Relaxed structures from a DFT study of Si3H8 adsorbed on Si-terminated C54-TiSi2(111) precovered with 8.8 Br per nm²

They can include metastable forms and reference structures, such as a clean host or a free molecule. Learned potentials proposed many of the starting structures, and made any amorphous part.

A slab (Br12H8Si51Ti24), relaxed in rev-vdW-DF2 with the first 30 atoms held:
95
Lattice="11.8869 0 0 -3.2621 11.4608 0 0 0 27.5" pbc="T T F"
Si 0.07 2.651 6
Si 6.014 2.651 6
Si 2.945 6.471 6
Si 8.889 6.471 6
Si -0.123 10.292 6
Si 5.82 10.292 6
Si 3.042 1.896 6.934
Si 8.986 1.896 6.934
Si -0.026 5.716 6.934
Si 5.917 5.716 6.934
Si 2.849 9.536 6.934
Si 8.792 9.536 6.934
Ti 5.072 0.384 7.256
Ti 11.016 0.384 7.256
Ti 2.004 4.204 7.256
Ti 7.947 4.204 7.256
Ti -1.065 8.024 7.256
Ti 4.879 8.024 7.256
Ti -0.968 3.448 8.19
Ti 4.975 3.448 8.19
Ti 1.907 7.269 8.19
Ti 7.85 7.269 8.19
Ti -1.162 11.089 8.19
Ti 4.782 11.089 8.19
Si 1.062 1.936 8.512
Si 7.005 1.936 8.512
Si 3.937 5.757 8.512
Si 9.88 5.757 8.512
Si 0.868 9.577 8.512
Si 6.812 9.577 8.512
Si 9.913 1.228 9.438
Si 0.915 5.026 9.419
Si 6.859 5.012 9.425
Si -2.112 8.821 9.441
Si 3.797 8.862 9.418
Si 3.973 1.227 9.463
Si 2.933 3.469 9.663
Si -0.174 7.253 9.704
Si 5.76 7.285 9.66
Si 2.694 11.145 9.691
Si 8.652 11.069 9.695
Si 8.845 3.493 9.767
Si -0.029 2.647 10.494
Si 2.881 6.559 10.502
Si 5.943 2.714 10.649
Si -0.219 10.356 10.639
Si 8.879 6.441 10.778
Si 5.79 10.391 10.751
Ti 7.724 8.745 10.954
Ti 7.946 1.187 11.078
Ti 4.843 5.017 11.053
Ti 1.784 8.812 11.054
Ti -0.932 4.942 11.238
Ti 2.011 1.179 11.257
Ti 1.911 4.229 11.799
Ti 4.948 0.434 11.937
Ti 10.949 0.4 11.93
Ti 4.751 7.994 11.931
Si 3.682 10.264 11.909
Si 6.761 6.506 11.968
Ti -1.136 7.995 11.953
Si -2.248 10.273 12.043
Si 3.923 2.811 12.08
Ti 7.797 4.169 12.086
Si 1.038 6.542 12.102
Si 9.856 2.67 12.278
Si 0.319 2.542 12.921
Si 3.247 6.178 13.038
Si 0.553 9.486 13.239
Si 5.851 3.083 13.317
Si 6.933 9.39 13.263
Si 8.99 8.343 13.72
Br 3.086 0.342 13.823
Br 6.927 0.251 13.806
Br -0.839 6.053 13.796
Br 7.624 6.037 14.216
Br 8.977 3.106 14.463
Br 5.166 8.508 14.526
Br 7.129 11.393 14.466
Br 0.728 2.853 15.172
Br 3.223 5.762 15.284
Br 1.384 9.075 15.305
Br 5.491 2.944 15.579
Br -2.462 8.733 15.924
H 3.232 0.207 17.039
H 11.569 0.372 17.306
H 2.798 2.509 17.699
Si 2.684 1.081 18.121
Si 0.464 0.473 18.578
H -1.948 8.894 19.044
H 3.513 0.881 19.349
H -0.187 1.518 19.431
Si 9.041 9.881 19.716
H 7.662 9.31 19.763
H -2.358 10.078 21.114

A slab (Br12H8Si51Ti24), relaxed in rev-vdW-DF2 with the first 30 atoms held:
95
Lattice="11.8869 0 0 -3.2621 11.4608 0 0 0 27.5" pbc="T T F"
Si 0.07 2.651 6
Si 6.014 2.651 6
Si 2.945 6.471 6
Si 8.889 6.471 6
Si -0.123 10.292 6
Si 5.82 10.292 6
Si 3.042 1.896 6.934
Si 8.986 1.896 6.934
Si -0.026 5.716 6.934
Si 5.917 5.716 6.934
Si 2.848 9.536 6.934
Si 8.792 9.536 6.934
Ti 5.072 0.384 7.256
Ti 11.016 0.384 7.256
Ti 2.004 4.204 7.256
Ti 7.947 4.204 7.256
Ti -1.065 8.024 7.256
Ti 4.878 8.024 7.256
Ti -0.968 3.448 8.19
Ti 4.975 3.448 8.19
Ti 1.907 7.269 8.19
Ti 7.85 7.269 8.19
Ti -1.162 11.089 8.19
Ti 4.782 11.089 8.19
Si 1.062 1.936 8.512
Si 7.005 1.936 8.512
Si 3.937 5.757 8.512
Si 9.88 5.757 8.512
Si 0.868 9.577 8.512
Si 6.812 9.577 8.512
Si 3.976 1.237 9.438
Si 9.929 1.218 9.426
Si 0.931 5.038 9.404
Si 6.849 5.013 9.42
Si -2.138 8.803 9.423
Si 3.818 8.893 9.426
Si 2.906 3.49 9.722
Si 8.85 3.474 9.71
Si -0.209 7.287 9.671
Si 5.796 7.279 9.712
Si 8.645 11.094 9.66
Si 2.71 11.161 9.71
Si 2.983 6.664 10.46
Si -0.012 2.693 10.563
Si 5.947 2.696 10.644
Si 8.786 6.413 10.74
Si 5.817 10.371 10.703
Si -0.108 10.396 10.783
Ti -1.004 4.964 11.04
Ti 7.751 8.73 10.974
Ti 1.966 1.171 11.066
Ti 7.973 1.168 11.063
Ti 4.851 5.004 11.061
Ti 1.817 8.847 11.15
Ti 10.963 0.335 11.928
Si 1.017 6.581 11.885
Si 3.766 10.248 11.925
Si -2.217 10.281 11.879
Ti 5.06 0.51 11.98
Ti 1.772 4.149 12.015
Ti 7.87 4.127 11.969
Ti -1.274 7.838 11.984
Ti 4.756 7.94 11.981
Si 3.893 2.752 12.081
Si 9.981 2.655 12.217
Si 6.757 6.393 12.159
Si 3.195 6.164 12.913
Si 0.45 2.223 13.104
Si 5.83 3.322 13.233
Si 7.006 9.02 13.322
Si 8.537 7.142 13.502
Br -0.569 5.758 13.629
Si 1.117 9.411 13.552
Br 7.304 0.41 13.654
Br 8.96 3.47 14.317
Br -1.25 9.205 14.288
Br 4.067 0.206 14.415
Br 7.297 11.054 14.461
Br 5.191 8.29 14.592
Br 2.57 4.699 14.659
Br 0.654 2.031 15.41
Br 5.664 3.372 15.524
Br 1.887 8.468 15.487
Br 8.521 6.801 15.794
H -2.354 10.398 16.846
H 1.29 11.112 17.614
H 3.152 1.63 17.724
H -0.365 7.545 17.752
Si -1.759 10.372 18.22
Si 3.404 0.287 18.328
Si -1.213 8.168 18.812
H 9.451 7.333 19.007
H -2.792 10.905 19.164
H 3.785 0.465 19.761
H -0.438 8.179 20.09

A slab (Br12Si48Ti24), relaxed in rev-vdW-DF2 with the first 30 atoms held:
84
Lattice="11.8869 0 0 -3.2621 11.4608 0 0 0 27.5" pbc="T T F"
Si 0.07 2.651 6
Si 6.014 2.651 6
Si 2.945 6.471 6
Si 8.889 6.471 6
Si -0.123 10.292 6
Si 5.82 10.292 6
Si 3.042 1.896 6.934
Si 8.986 1.896 6.934
Si -0.026 5.716 6.934
Si 5.917 5.716 6.934
Si 2.849 9.536 6.934
Si 8.792 9.536 6.934
Ti 5.072 0.384 7.256
Ti 11.016 0.384 7.256
Ti 2.004 4.204 7.256
Ti 7.947 4.204 7.256
Ti -1.065 8.024 7.256
Ti 4.879 8.024 7.256
Ti -0.968 3.448 8.19
Ti 4.975 3.448 8.19
Ti 1.907 7.269 8.19
Ti 7.85 7.269 8.19
Ti -1.162 11.089 8.19
Ti 4.782 11.089 8.19
Si 1.062 1.936 8.512
Si 7.005 1.936 8.512
Si 3.937 5.757 8.512
Si 9.88 5.757 8.512
Si 0.868 9.577 8.512
Si 6.812 9.577 8.512
Si 9.914 1.228 9.438
Si 0.915 5.026 9.418
Si 6.859 5.011 9.425
Si -2.112 8.821 9.44
Si 3.798 8.862 9.418
Si 3.973 1.227 9.463
Si 2.933 3.469 9.662
Si -0.174 7.254 9.704
Si 5.76 7.285 9.661
Si 2.694 11.145 9.691
Si 8.653 11.07 9.695
Si 8.845 3.493 9.768
Si -0.027 2.647 10.498
Si 2.881 6.559 10.501
Si 5.943 2.714 10.649
Si -0.219 10.356 10.64
Si 8.879 6.441 10.779
Si 5.79 10.391 10.751
Ti 7.724 8.745 10.954
Ti 7.946 1.187 11.077
Ti 4.843 5.018 11.054
Ti 1.784 8.812 11.054
Ti -0.932 4.941 11.238
Ti 2.011 1.178 11.257
Ti 1.909 4.227 11.797
Ti 4.949 0.434 11.937
Ti 10.95 0.399 11.931
Ti 4.753 7.995 11.93
Si 3.682 10.263 11.905
Si 6.762 6.505 11.968
Ti -1.137 7.995 11.954
Si -2.248 10.272 12.045
Si 3.922 2.81 12.078
Ti 7.798 4.167 12.087
Si 1.036 6.541 12.099
Si 9.861 2.67 12.276
Si 0.324 2.541 12.935
Si 3.244 6.179 13.034
Si 0.553 9.486 13.238
Si 5.846 3.088 13.318
Si 6.934 9.384 13.265
Si 8.992 8.341 13.728
Br 3.091 0.338 13.828
Br 6.931 0.255 13.798
Br -0.838 6.05 13.797
Br 7.624 6.038 14.217
Br 8.974 3.107 14.458
Br 5.162 8.505 14.524
Br 7.122 11.39 14.465
Br 0.712 2.808 15.195
Br 3.212 5.759 15.278
Br 1.389 9.075 15.303
Br 5.487 2.946 15.58
Br -2.466 8.737 15.93
